Relaxed structures from a DFT study of the intrinsic stacking fault on (111) in a random zinc-blende Zn0.667Mg0.333Se alloy

They can include metastable forms and reference structures, such as a clean host or a free molecule. Learned potentials proposed many of the starting structures, and made any amorphous part.

The alloy (Mg24Se72Zn48), relaxed in r2SCAN:
144
Lattice="12.2214 -7.056 0 0 14.112 0 -2.0369 1.176 19.9621" pbc="T T T"
Zn 8.177 -4.682 0.399
Zn 6.097 -1.104 0.445
Zn 0.031 2.366 0.416
Zn 4.05 2.351 0.45
Zn 2.029 5.815 0.403
Zn 6.071 5.843 0.449
Mg 10.171 5.891 0.389
Mg 4.089 9.419 0.393
Mg 10.203 -1.209 0.455
Zn 2.086 -1.113 0.457
Zn 8.096 2.342 0.509
Mg 0.001 9.38 0.461
Se 8.243 -4.658 2.862
Se 2.129 -1.203 2.925
Se 6.117 -1.032 2.908
Se -0.015 2.404 2.885
Se 4.028 2.371 2.919
Se 1.922 5.831 2.876
Se 6.084 5.805 2.906
Se 10.228 5.758 2.941
Se 10.171 -1.158 3.029
Se 8.148 2.346 2.973
Se 0.005 9.364 3.022
Se 4.027 9.456 2.95
Mg 6.149 -3.455 3.716
Zn 1.994 3.527 3.73
Zn 6.089 3.48 3.727
Mg 4 7.039 3.737
Mg 8.178 7.036 3.719
Zn 10.219 -3.499 3.784
Mg 0.032 -0.007 3.769
Zn 8.152 0.029 3.795
Zn 4.083 0.054 3.754
Zn 10.193 3.458 3.795
Zn -0.019 7.035 3.817
Zn 2.01 10.585 3.785
Se 4.072 0.088 6.216
Se 1.938 3.494 6.198
Se 6.095 3.486 6.19
Se 10.21 -3.55 6.261
Se 6.207 -3.444 6.267
Se 8.166 -0.001 6.262
Se 10.232 3.451 6.252
Se -0.003 7.031 6.277
Se 4 7.119 6.287
Se 8.208 7.079 6.271
Se 1.972 10.562 6.253
Se -0.007 14.077 6.333
Zn 2.013 1.18 7.031
Zn 6.135 1.181 7.033
Zn 10.206 -5.884 7.111
Mg 4.069 -2.327 7.083
Zn 8.231 -2.331 7.087
Zn 10.2 1.137 7.08
Zn -0.018 4.705 7.076
Mg 4.018 4.7 7.086
Mg 8.166 4.675 7.119
Zn 1.977 8.245 7.11
Mg 6.126 8.274 7.126
Zn -0.027 11.721 7.095
Se 2.038 1.173 9.481
Se 6.189 1.219 9.5
Se 0.033 4.792 9.548
Se 8.265 -2.39 9.553
Se 10.187 1.151 9.552
Se 4.071 4.81 9.644
Se 10.128 8.159 9.572
Se 2.018 8.252 9.584
Se -0.098 11.686 9.561
Se 4.087 11.684 9.634
Se 8.112 4.696 9.689
Se 6.129 8.249 9.68
Zn 8.182 -4.704 10.402
Mg 6.175 -1.173 10.415
Zn 10.227 -1.165 10.402
Zn 8.196 2.334 10.393
Mg -0.024 2.373 10.386
Mg 4.084 2.372 10.401
Zn 10.157 5.838 10.432
Zn 2.033 5.938 10.435
Zn -0.033 9.366 10.39
Zn 4.062 9.356 10.422
Mg 1.989 12.907 10.412
Zn 6.107 5.923 10.468
Se 8.235 -4.628 12.859
Se 10.202 -1.18 12.883
Se 8.21 2.294 12.855
Se 10.26 5.828 12.903
Se 2.017 5.864 12.914
Se 6.064 5.925 12.913
Se -0.041 9.331 12.857
Se 4.068 9.344 12.872
Se 2.009 -1.125 12.972
Se 6.1 -1.059 12.977
Se 3.965 2.316 12.953
Se -0.018 2.365 12.951
Mg 6.119 -3.5 13.744
Zn 10.217 -3.488 13.742
Zn 8.201 -0.008 13.738
Mg 6.099 3.495 13.688
Zn 10.206 3.473 13.675
Zn -0.006 7.025 13.722
Zn 4.032 7.046 13.727
Zn -0.008 0.04 13.758
Zn 4.023 0.013 13.793
Zn 1.984 3.532 13.761
Mg 8.187 7.093 13.752
Mg 2.017 10.554 13.772
Se 10.204 3.431 16.143
Se 10.189 -3.497 16.212
Se 8.228 -0.055 16.205
Se 3.973 -0.04 16.249
Se -0.043 0.079 16.214
Se 1.959 3.506 16.221
Se 6.094 3.514 16.215
Se 0.047 7.026 16.198
Se 4.091 7.123 16.2
Se 6.12 -3.493 16.307
Se 8.151 7.169 16.323
Se 2.116 10.528 16.33
Zn 10.245 1.115 17.006
Mg 0.005 11.771 17.049
Zn 10.205 -5.795 17.088
Zn 8.18 -2.371 17.055
Zn 4.098 -2.344 17.118
Mg 6.106 1.127 17.07
Zn 1.983 1.187 17.063
Zn -0.021 4.704 17.054
Mg 4.04 4.72 17.089
Mg 8.165 4.7 17.056
Zn 2.054 8.183 17.078
Zn 6.079 8.292 17.099
Se 8.181 -2.433 19.516
Se 2.045 1.209 19.548
Se 0.01 4.68 19.533
Se 2.019 8.139 19.55
Se -1.963 8.176 19.475
Se 4.157 -2.262 19.581
Se -1.954 1.226 19.557
Se 6.073 1.214 19.624
Se 8.062 4.637 19.597
Se 5.997 8.272 19.564
Se -0.019 11.869 19.588
Se 4.052 4.685 19.653

The alloy (Mg24Se72Zn48), relaxed in r2SCAN:
144
Lattice="12.2214 -7.056 0 0 14.112 0 0 -2.352 19.9627" pbc="T T T"
Mg 12.22 -4.724 0.435
Zn 8.153 -4.628 0.414
Zn 2.063 -1.152 0.439
Zn 4.05 2.287 0.43
Mg 12.206 2.33 0.431
Mg 2.027 5.872 0.404
Mg 6.121 5.914 0.425
Zn 10.213 5.918 0.421
Zn 6.086 -1.172 0.461
Zn 10.153 -1.185 0.457
Zn 8.115 2.308 0.485
Zn 4.127 9.434 0.45
Se 8.169 -4.555 2.884
Se 6.064 -1.157 2.928
Se 10.198 -1.187 2.933
Se 2.019 -1.12 2.904
Se 3.95 2.299 2.897
Se 8.122 2.265 2.937
Se 10.279 5.936 2.88
Se 4.175 9.364 2.92
Se 12.204 -4.682 3.012
Se 2.042 5.841 2.981
Se 6.064 5.94 2.973
Se 0.043 9.265 2.969
Zn 6.129 -3.482 3.741
Zn 8.139 -0.065 3.726
Zn 4.031 -0.003 3.746
Mg 6.035 3.512 3.735
Mg 10.217 3.51 3.72
Mg 8.189 7.145 3.724
Zn 10.195 -3.494 3.786
Zn 0.034 0.04 3.793
Zn 2.01 3.517 3.805
Zn 0.013 6.963 3.8
Zn 4.035 7.052 3.793
Mg 2.078 10.569 3.758
Se 6.112 -3.446 6.208
Se 8.14 -0.052 6.188
Se 3.98 -0.035 6.209
Se 10.204 -3.529 6.254
Se 0.03 -0.019 6.267
Se 2.031 3.504 6.269
Se 6.036 3.59 6.289
Se 10.249 3.552 6.273
Se 0.048 6.969 6.253
Se 4.002 7.028 6.256
Se 8.245 7.142 6.273
Se 2.034 10.546 6.326
Zn 4.054 -2.353 7.029
Zn 8.173 -2.354 7.034
Zn 10.27 -5.856 7.087
Mg 10.206 1.145 7.117
Zn 2.023 1.181 7.079
Mg 6.064 1.17 7.084
Zn 0.014 4.659 7.085
Zn 4.011 4.71 7.112
Mg 8.164 4.745 7.124
Zn 2.006 8.193 7.092
Mg 6.102 8.252 7.08
Zn 0.027 11.756 7.109
Se 4.077 -2.349 9.479
Se 8.227 -2.31 9.5
Se 10.303 -5.915 9.552
Se 12.219 -2.38 9.554
Se 2.072 1.266 9.551
Se 6.105 1.282 9.643
Se 12.167 4.631 9.571
Se 4.052 4.723 9.587
Se 1.937 8.156 9.557
Se 6.12 8.151 9.63
Se 10.148 1.17 9.687
Se 8.168 4.717 9.678
Mg 8.207 -4.704 10.408
Mg 2.013 -1.154 10.39
Mg 6.125 -1.155 10.404
Zn 10.232 -1.189 10.396
Zn 12.195 2.308 10.428
Zn 0.044 2.361 10.406
Zn 4.071 2.412 10.444
Zn 1.997 5.837 10.39
Zn 6.102 5.822 10.42
Zn 10.22 5.882 10.397
Mg 4.025 9.385 10.4
Zn 8.138 2.391 10.468
Se 10.25 -1.228 12.859
Se 0.021 2.344 12.885
Se 4.055 2.339 12.925
Se 8.092 2.386 12.914
Se 1.986 5.803 12.857
Se 6.11 5.809 12.87
Se 10.27 5.959 12.853
Se 0.082 9.351 12.898
Se 8.135 -4.592 12.968
Se 2.013 -1.164 12.957
Se 6.012 -1.211 12.957
Se 4.05 9.474 12.956
Zn 10.236 -3.537 13.716
Mg 8.142 -0.036 13.714
Zn 2.028 3.5 13.732
Zn 6.073 3.518 13.749
Mg 10.221 3.56 13.716
Zn 0.021 7.006 13.697
Mg 4.052 7.037 13.724
Mg 8.155 7.084 13.746
Zn 6.066 -3.514 13.795
Zn 0.025 0.038 13.754
Zn 4.024 -0.001 13.751
Zn 2.031 10.619 13.76
Se 12.207 -7.027 16.229
Se 10.254 -3.579 16.175
Se 4.002 -0.034 16.207
Se 8.145 -0.02 16.247
Se 2.074 3.513 16.21
Se 6.138 3.605 16.229
Se 0.019 6.975 16.174
Se 1.994 10.649 16.217
Se 6.017 -3.571 16.252
Se 10.182 3.631 16.274
Se 4.147 7.028 16.268
Se 8.151 7.1 16.311
Zn 2.024 1.169 17.023
Zn 0.024 4.645 17.005
Zn 4.09 4.711 17.043
Zn 10.197 -5.868 17.066
Zn 4.021 -2.352 17.057
Mg 8.151 -2.415 17.091
Mg 6.074 1.182 17.09
Mg 10.201 1.198 17.091
Zn 8.158 4.776 17.101
Zn 12.22 4.761 17.057
Mg 2.063 8.234 17.087
Zn 6.113 8.23 17.113
Se 10.147 -5.828 19.532
Se 4.078 -2.374 19.542
Se 12.131 -2.407 19.473
Se 2.1 1.122 19.487
Se 4.067 4.796 19.503
Se 0.03 11.686 19.519
Se 10.089 1.215 19.65
Se 8.225 4.789 19.57
Se 2.107 8.268 19.646
Se 6.118 8.266 19.58
Se 8.126 -2.373 19.656
Se 6.089 1.101 19.651

The alloy (Mg24Se72Zn48), relaxed in r2SCAN:
144
Lattice="12.2214 -7.056 0 0 14.112 0 2.0369 1.176 19.9654" pbc="T T T"
Zn 12.251 -4.678 0.395
Zn 10.206 -1.107 0.436
Zn 4.083 2.35 0.431
Mg 2.022 5.847 0.426
Zn 10.154 5.852 0.433
Mg 4.071 9.387 0.419
Mg 8.169 9.434 0.376
Mg 2.017 12.95 0.394
Zn 6.142 -1.131 0.462
Zn 12.169 2.326 0.49
Zn 8.142 2.353 0.504
Zn 6.1 5.823 0.452
Se 12.314 -4.658 2.857
Se 6.196 -1.21 2.93
Se 10.212 -1.035 2.9
Se 4.048 2.397 2.899
Se 5.998 5.837 2.913
Se 10.163 5.804 2.896
Se 8.101 9.465 2.936
Se 2.078 12.811 2.942
Se 12.226 2.333 2.956
Se 8.111 2.373 2.961
Se 2.02 5.898 3.007
Se 4.081 9.366 2.992
Mg 10.224 -3.454 3.715
Zn 8.165 0.041 3.746
Zn 6.061 3.524 3.74
Zn 10.179 3.482 3.733
Mg 8.087 7.049 3.735
Mg 12.251 7.037 3.717
Mg 4.102 -0.014 3.778
Zn 12.236 0.025 3.803
Zn 2.065 3.561 3.784
Zn 4.045 7.043 3.81
Zn 2.05 10.506 3.779
Zn 6.079 10.579 3.783
Se 8.148 0.081 6.213
Se 6.01 3.492 6.207
Se 10.179 3.487 6.194
Se 2.088 10.504 6.24
Se 6.046 10.557 6.25
Se 10.281 -3.444 6.266
Se 4.068 -0.037 6.34
Se 12.242 -0.001 6.265
Se 2.061 3.509 6.261
Se 4.068 7.031 6.272
Se 8.079 7.121 6.286
Se 12.285 7.081 6.269
Zn 6.091 1.176 7.034
Zn 10.208 1.179 7.032
Mg 8.142 -2.331 7.085
Zn 12.303 -2.331 7.089
Zn 2.06 1.176 7.111
Zn 4.054 4.706 7.079
Mg 8.095 4.7 7.08
Mg 12.251 4.676 7.118
Zn 2.053 8.194 7.081
Zn 6.051 8.24 7.107
Mg 10.204 8.275 7.127
Zn 4.047 11.717 7.091
Se 6.112 1.176 9.484
Se 10.26 1.214 9.499
Se 8.155 -2.427 9.635
Se 12.337 -2.389 9.554
Se 1.979 1.106 9.573
Se 4.103 4.791 9.551
Se 8.139 4.812 9.638
Se 2.036 8.206 9.551
Se 6.093 8.252 9.583
Se 3.976 11.683 9.557
Se 12.19 4.697 9.686
Se 10.204 8.247 9.679
Zn 12.252 -4.702 10.404
Mg 6.058 -1.2 10.413
Mg 10.245 -1.177 10.42
Zn 12.265 2.335 10.387
Mg 4.049 2.371 10.395
Mg 8.161 2.376 10.4
Zn 2.078 5.892 10.404
Zn 6.102 5.94 10.437
Zn 4.039 9.362 10.386
Zn 8.139 9.357 10.422
Zn 2.015 12.896 10.428
Zn 10.178 5.917 10.458
Se 12.278 2.294 12.848
Se 12.305 -4.627 12.861
Se 2.056 5.875 12.885
Se 6.085 5.87 12.917
Se 10.134 5.915 12.902
Se 4.029 9.328 12.851
Se 8.153 9.349 12.873
Se 2.124 12.885 12.899
Se 6.08 -1.112 12.973
Se 10.177 -1.07 12.983
Se 8.049 2.324 12.952
Se 4.054 2.362 12.963
Zn 12.276 -0.007 13.732
Mg 10.18 3.497 13.71
Zn 2.064 3.567 13.746
Zn 4.061 7.029 13.739
Zn 8.109 7.047 13.715
Mg 12.259 7.084 13.722
Zn 2.052 10.53 13.661
Mg 6.089 10.559 13.741
Mg 10.2 -3.504 13.782
Zn 4.066 0.04 13.79
Zn 8.105 0.02 13.782
Zn 6.062 3.534 13.751
Se 2.039 10.494 16.125
Se 8.06 -0.032 16.234
Se 12.301 -0.042 16.196
Se 6.041 3.508 16.208
Se 10.185 3.518 16.244
Se 2.028 3.559 16.217
Se 4.101 7.04 16.221
Se 8.173 7.124 16.184
Se 4.025 0.079 16.258
Se 12.219 7.145 16.283
Se 6.18 10.533 16.29
Se 10.208 -3.5 16.357
Zn 4.054 4.694 17.031
Zn 2.067 8.204 17.028
Zn 6.141 8.195 17.045
Mg 4.064 11.74 17.046
Zn 8.15 -2.339 17.085
Zn 12.269 -2.332 17.087
Mg 10.189 1.124 17.087
Zn 6.08 1.195 17.062
Zn 2.007 1.256 17.082
Mg 8.117 4.725 17.083
Mg 12.254 4.709 17.098
Zn 10.174 8.255 17.104
Se 8.136 -2.243 19.535
Se 6.183 1.215 19.543
Se 4.1 4.619 19.499
Se 6.176 8.158 19.506
Se 1.995 8.281 19.509
Se 14.155 -5.827 19.552
Se 12.316 -2.259 19.555
Se 10.199 1.202 19.65
Se 8.158 4.675 19.645
Se 10.156 8.148 19.571
Se 3.969 11.702 19.587
Se 12.204 4.684 19.662

The alloy (Mg24Se72Zn48), relaxed in r2SCAN:
144
Lattice="12.2214 -7.056 0 0 14.112 0 0 -2.352 19.962" pbc="T T T"
Zn 10.212 -5.854 0.396
Mg 12.204 -2.365 0.411
Zn 4.121 -2.277 0.424
Zn 2.069 1.208 0.42
Zn 4.061 4.669 0.423
Zn 8.145 4.68 0.432
Mg 2.032 8.204 0.408
Mg 6.109 8.227 0.435
Mg 0.006 11.839 0.447
Zn 8.132 -2.359 0.454
Zn 6.098 1.143 0.468
Zn 10.154 1.127 0.454
Se 10.286 -5.815 2.874
Se 8.173 -2.417 2.925
Se 4.147 -2.301 2.891
Se 6.119 1.079 2.929
Se 10.196 1.053 2.92
Se 2.071 1.209 2.906
Se 3.96 4.747 2.886
Se 8.131 4.724 2.881
Se 12.217 -2.381 2.98
Se 1.98 8.168 2.967
Se 5.992 8.281 3.001
Se 0.032 11.884 2.982
Zn 8.153 -0.089 3.722
Zn 4.06 -0.002 3.743
Mg 6.046 3.523 3.71
Mg 10.206 3.505 3.721
Mg 8.171 7.13 3.729
Zn 6.116 -3.481 3.766
Zn 10.207 -3.532 3.781
Zn 12.216 -0.073 3.797
Zn 0.05 0.087 3.787
Zn 2.017 3.525 3.776
Zn 3.991 7.038 3.793
Mg 2.074 10.593 3.783
Se 6.106 -3.431 6.23
Se 8.142 -0.053 6.187
Se 3.966 -0.033 6.21
Se 2.026 3.505 6.248
Se 10.203 -3.534 6.252
Se 0.027 0.006 6.265
Se 10.258 3.54 6.275
Se 6.034 3.599 6.266
Se 0.053 6.977 6.252
Se 3.996 7.01 6.256
Se 8.25 7.14 6.278
Se 2.037 10.546 6.348
Zn 8.176 -2.351 7.041
Zn 10.267 -5.851 7.101
Zn 4.05 -2.343 7.051
Mg 10.208 1.138 7.118
Zn 2.019 1.192 7.085
Mg 6.059 1.175 7.06
Zn 0.013 4.662 7.075
Zn 4.006 4.698 7.111
Mg 8.169 4.738 7.107
Zn 2.011 8.19 7.102
Mg 6.097 8.251 7.059
Zn 0.027 11.771 7.098
Se 12.22 -2.377 9.545
Se 4.075 -2.347 9.497
Se 8.228 -2.312 9.504
Se 10.297 -5.916 9.561
Se 2.069 1.27 9.552
Se 6.107 1.285 9.625
Se 12.165 4.638 9.563
Se 4.052 4.718 9.581
Se 1.94 8.156 9.563
Se 6.116 8.152 9.616
Se 10.151 1.167 9.687
Se 8.167 4.715 9.666
Mg 8.199 -4.706 10.412
Mg 2.008 -1.15 10.393
Zn 10.233 -1.191 10.396
Mg 6.128 -1.147 10.403
Zn 12.196 2.316 10.421
Zn 0.04 2.366 10.401
Zn 4.074 2.408 10.439
Zn 2 5.834 10.385
Zn 6.102 5.825 10.407
Zn 10.214 5.878 10.398
Mg 4.027 9.382 10.41
Zn 8.141 2.39 10.459
Se 10.246 -1.229 12.859
Se 4.054 2.341 12.919
Se 0.015 2.351 12.878
Se 8.101 2.386 12.906
Se 1.991 5.802 12.85
Se 6.108 5.81 12.857
Se 10.269 5.956 12.855
Se 0.085 9.359 12.891
Se 8.131 -4.594 12.974
Se 2.015 -1.158 12.959
Se 6.012 -1.205 12.958
Se 4.047 9.468 12.969
Zn 10.231 -3.537 13.724
Zn 0.024 0.047 13.743
Mg 8.142 -0.032 13.717
Zn 2.024 3.499 13.726
Zn 6.078 3.516 13.727
Mg 10.226 3.558 13.728
Zn 0.023 7.01 13.673
Mg 4.055 7.028 13.74
Mg 8.152 7.077 13.747
Zn 6.062 -3.51 13.792
Zn 4.025 0.005 13.755
Zn 2.03 10.626 13.765
Se 0.027 6.979 16.142
Se 12.208 -7.003 16.214
Se 6.01 -3.569 16.249
Se 10.252 -3.585 16.187
Se 4.001 -0.023 16.214
Se 2.06 3.509 16.203
Se 6.147 3.59 16.2
Se 1.991 10.664 16.225
Se 8.141 -0.021 16.253
Se 10.204 3.618 16.292
Se 4.151 6.994 16.29
Se 8.143 7.07 16.313
Zn 2.022 1.176 17.033
Zn 0.023 4.667 16.993
Zn 4.095 4.655 17.031
Zn 10.182 -5.888 17.058
Mg 8.146 -2.42 17.085
Zn 4.022 -2.34 17.059
Mg 6.075 1.19 17.097
Mg 10.214 1.173 17.087
Zn 8.16 4.737 17.098
Mg 2.066 8.237 17.057
Zn 6.114 8.231 17.098
Zn 0.002 11.86 17.052
Se 10.1 -5.899 19.521
Se 4.075 -2.317 19.541
Se 12.142 -2.324 19.459
Se 0.031 -2.226 19.513
Se 2.087 1.152 19.502
Se 4.083 4.6 19.488
Se 6.109 -5.809 19.555
Se 8.125 -2.376 19.647
Se 10.152 1.12 19.645
Se 8.22 4.657 19.566
Se 2.113 8.292 19.604
Se 6.107 1.146 19.663

The alloy (Mg24Se72Zn48), relaxed in r2SCAN:
144
Lattice="12.2214 -7.056 0 0 14.112 0 2.0369 1.176 19.9666" pbc="T T T"
Zn 4.092 -2.304 0.425
Mg 12.225 -2.346 0.393
Zn 2.077 1.228 0.378
Zn 4.088 4.667 0.448
Mg 2.033 8.217 0.423
Mg 6.104 8.225 0.395
Zn 10.177 8.242 0.358
Zn 8.101 -2.332 0.465
Zn 6.113 1.176 0.452
Zn 10.157 1.154 0.459
Zn 8.143 4.654 0.47
Mg 12.217 4.741 0.47
Se 2.067 1.291 2.845
Se 10.165 8.243 2.822
Se 8.04 -2.314 2.934
Se 10.218 1.117 2.932
Se 6.172 1.209 2.91
Se 8.161 4.615 2.934
Se 4.101 4.729 2.925
Se 4.03 11.71 2.894
Se 12.328 -2.286 2.952
Se 12.228 4.607 3.018
Se 2.032 8.2 2.993
Se 6 8.268 2.95
Mg 10.199 -3.475 3.717
Zn 8.159 0.025 3.742
Zn 6.1 3.521 3.736
Mg 8.1 7.054 3.734
Mg 12.249 7.073 3.719
Mg 4.082 0.008 3.757
Zn 12.244 0.007 3.817
Zn 10.179 3.44 3.755
Zn 2.096 3.574 3.777
Zn 4.045 7.047 3.804
Zn 2.057 10.52 3.781
Zn 6.032 10.586 3.767
Se 8.143 0.085 6.213
Se 6.008 3.492 6.206
Se 10.172 3.468 6.214
Se 2.109 10.505 6.243
Se 6.037 10.553 6.237
Se 10.277 -3.447 6.269
Se 4.064 -0.038 6.326
Se 12.241 -0.002 6.279
Se 2.069 3.516 6.259
Se 4.063 7.027 6.269
Se 8.083 7.129 6.285
Se 12.3 7.087 6.27
Zn 6.086 1.177 7.03
Mg 8.133 -2.333 7.067
Zn 12.303 -2.335 7.087
Zn 2.069 1.185 7.116
Zn 10.203 1.166 7.055
Zn 4.057 4.707 7.086
Mg 8.093 4.702 7.072
Mg 12.256 4.671 7.093
Zn 2.055 8.196 7.086
Zn 6.046 8.238 7.101
Mg 10.212 8.272 7.122
Zn 4.055 11.724 7.1
Se 6.109 1.176 9.482
Se 10.26 1.211 9.515
Se 8.155 -2.431 9.621
Se 12.337 -2.393 9.553
Se 1.984 1.108 9.574
Se 4.106 4.794 9.554
Se 8.142 4.813 9.633
Se 2.037 8.208 9.554
Se 6.092 8.251 9.576
Se 3.982 11.687 9.56
Se 12.191 4.695 9.671
Se 10.209 8.245 9.676
Zn 12.256 -4.703 10.406
Mg 6.066 -1.2 10.412
Mg 10.242 -1.184 10.418
Zn 12.267 2.34 10.392
Mg 4.05 2.376 10.398
Mg 8.156 2.377 10.4
Zn 2.075 5.891 10.401
Zn 6.108 5.94 10.437
Zn 4.042 9.364 10.384
Zn 8.141 9.354 10.41
Zn 2.012 12.894 10.421
Zn 10.183 5.914 10.456
Se 4.028 9.331 12.848
Se 12.307 -4.626 12.864
Se 12.281 2.296 12.855
Se 2.05 5.875 12.88
Se 6.086 5.867 12.917
Se 10.138 5.913 12.903
Se 8.148 9.34 12.86
Se 2.122 12.885 12.89
Se 6.083 -1.116 12.971
Se 10.168 -1.071 12.98
Se 8.043 2.319 12.954
Se 4.048 2.371 12.965
Zn 12.268 -0.01 13.728
Mg 10.176 3.493 13.708
Zn 4.058 7.029 13.722
Zn 8.112 7.043 13.718
Mg 12.264 7.085 13.724
Zn 2.057 10.535 13.667
Mg 6.092 10.554 13.74
Mg 10.19 -3.509 13.762
Zn 4.066 0.043 13.768
Zn 8.099 0.017 13.793
Zn 6.06 3.532 13.757
Zn 2.059 3.574 13.761
Se 2.058 10.51 16.134
Se 12.292 -0.056 16.192
Se 8.052 -0.039 16.249
Se 4.031 0.085 16.229
Se 6.04 3.503 16.215
Se 10.177 3.508 16.242
Se 2.023 3.58 16.236
Se 4.092 7.043 16.198
Se 8.176 7.122 16.19
Se 10.184 -3.515 16.331
Se 12.244 7.15 16.288
Se 6.189 10.521 16.29
Zn 4.066 4.713 17.028
Zn 2.058 8.204 16.997
Zn 6.124 8.182 17.035
Mg 4.1 11.766 17.04
Zn 12.218 -2.353 17.083
Zn 8.15 -2.349 17.097
Mg 10.187 1.114 17.085
Zn 6.065 1.186 17.07
Zn 2.04 1.268 17.072
Mg 8.114 4.725 17.083
Mg 12.246 4.706 17.078
Zn 10.191 8.252 17.092
Se 14.179 1.225 19.463
Se 2.063 1.28 19.538
Se 4.144 4.7 19.494
Se 6.105 8.122 19.493
Se 12.128 -2.357 19.553
Se 8.136 -2.273 19.553
Se 6.125 1.201 19.555
Se 10.17 1.17 19.646
Se 8.151 4.689 19.644
Se 12.177 4.655 19.633
Se 10.239 8.152 19.556
Se 4.133 11.814 19.582

The alloy (Mg24Se72Zn48), relaxed in r2SCAN:
144
Lattice="12.2214 -7.056 0 0 14.112 0 -2.0369 1.176 19.964" pbc="T T T"
Zn 10.193 -5.847 0.376
Zn 8.156 -2.327 0.443
Zn 2.083 1.214 0.394
Zn 4.086 4.635 0.44
Mg -0.016 4.701 0.417
Mg 2.013 8.231 0.401
Mg 6.127 8.22 0.378
Zn 4.079 -2.271 0.451
Zn 6.107 1.158 0.466
Zn 10.153 1.157 0.458
Zn 8.154 4.647 0.467
Mg -0.007 11.806 0.459
Se 10.212 -5.769 2.845
Se 3.965 -2.289 2.924
Se 8.252 -2.302 2.905
Se 6.132 1.119 2.932
Se 10.189 1.142 2.931
Se 2.104 1.224 2.867
Se 4.078 4.613 2.91
Se 8.152 4.596 2.929
Se 6.084 8.239 2.921
Se 0.033 4.734 2.988
Se 1.93 8.271 2.958
Se -0.052 11.718 3.003
Mg 6.118 -3.455 3.722
Zn 4.073 0.042 3.748
Zn 6.109 3.45 3.722
Mg 8.186 7.047 3.716
Zn 10.232 -3.486 3.779
Mg 0.02 0.038 3.773
Zn 8.178 0 3.762
Zn 10.175 3.449 3.772
Zn 2.038 3.516 3.752
Mg 4.01 7.036 3.761
Zn -0.031 7.062 3.812
Zn 1.975 10.588 3.786
Se 8.171 -0.004 6.239
Se 4.066 0.09 6.215
Se 10.239 3.44 6.235
Se 1.94 3.487 6.219
Se 6.105 3.476 6.186
Se 10.209 -3.541 6.26
Se 6.204 -3.438 6.273
Se -0.018 7.037 6.275
Se 4 7.117 6.307
Se 8.235 7.072 6.268
Se 1.973 10.549 6.254
Se -0.005 14.082 6.338
Zn 2.015 1.177 7.05
Zn 6.138 1.171 7.027
Zn 10.215 -5.872 7.119
Mg 4.062 -2.326 7.078
Zn 8.229 -2.325 7.086
Zn 10.19 1.137 7.087
Zn -0.019 4.71 7.076
Mg 4.027 4.692 7.083
Mg 8.178 4.665 7.106
Zn 1.969 8.236 7.116
Mg 6.142 8.27 7.103
Zn -0.026 11.719 7.083
Se 2.036 1.171 9.497
Se 6.189 1.213 9.494
Se 0.032 4.794 9.548
Se -0.099 11.683 9.55
Se 8.262 -2.387 9.551
Se 10.18 1.152 9.553
Se 4.069 4.807 9.643
Se 2.016 8.248 9.587
Se 10.127 8.166 9.576
Se 4.08 11.682 9.63
Se 8.113 4.697 9.678
Se 6.133 8.246 9.664
Zn 8.176 -4.7 10.401
Mg 6.168 -1.178 10.414
Zn 10.225 -1.165 10.399
Zn 8.19 2.339 10.39
Mg -0.026 2.377 10.395
Mg 4.089 2.37 10.404
Zn 10.159 5.838 10.419
Zn 2.033 5.936 10.44
Zn -0.037 9.365 10.386
Zn 4.068 9.352 10.412
Mg 1.984 12.903 10.416
Zn 6.105 5.921 10.458
Se 8.23 -4.622 12.859
Se 10.201 -1.18 12.877
Se 8.208 2.297 12.851
Se 10.271 5.828 12.888
Se 2.015 5.867 12.921
Se 6.064 5.917 12.905
Se -0.043 9.331 12.851
Se 4.074 9.337 12.863
Se 2.008 -1.123 12.975
Se 6.095 -1.07 12.976
Se 3.971 2.316 12.957
Se -0.022 2.369 12.96
Zn 10.21 -3.483 13.749
Zn 8.196 -0.009 13.72
Mg 6.103 3.495 13.702
Zn 10.206 3.478 13.668
Zn -0.014 7.028 13.727
Zn 4.039 7.043 13.729
Mg 8.192 7.089 13.719
Mg 6.113 -3.507 13.763
Zn -0.007 0.043 13.766
Zn 4.025 0.012 13.794
Zn 1.987 3.531 13.758
Mg 2.021 10.55 13.753
Se 10.209 3.45 16.135
Se 10.172 -3.479 16.221
Se 8.214 -0.055 16.182
Se -0.046 0.087 16.225
Se 1.963 3.507 16.216
Se 6.103 3.51 16.234
Se 0.019 7.041 16.205
Se 4.102 7.122 16.203
Se 6.099 -3.514 16.332
Se 3.976 -0.042 16.251
Se 8.173 7.151 16.281
Se 2.119 10.518 16.307
Zn 10.201 1.142 16.997
Zn -0.016 4.71 17.036
Mg 0.027 11.77 17.038
Zn 10.186 -5.784 17.071
Zn 8.146 -2.358 17.053
Zn 4.073 -2.343 17.125
Mg 6.112 1.117 17.076
Zn 1.99 1.188 17.061
Mg 4.042 4.719 17.086
Mg 8.173 4.706 17.066
Zn 2.049 8.178 17.053
Zn 6.126 8.252 17.095
Se 10.212 -5.768 19.536
Se 8.07 -2.363 19.512
Se 2.051 1.21 19.542
Se 10.095 1.211 19.464
Se 0.053 4.69 19.505
Se 2.03 8.114 19.515
Se 4.066 -2.254 19.589
Se 6.096 1.176 19.636
Se 4.087 4.673 19.647
Se 8.11 4.653 19.618
Se 6.193 8.15 19.56
Se 0.065 11.83 19.579
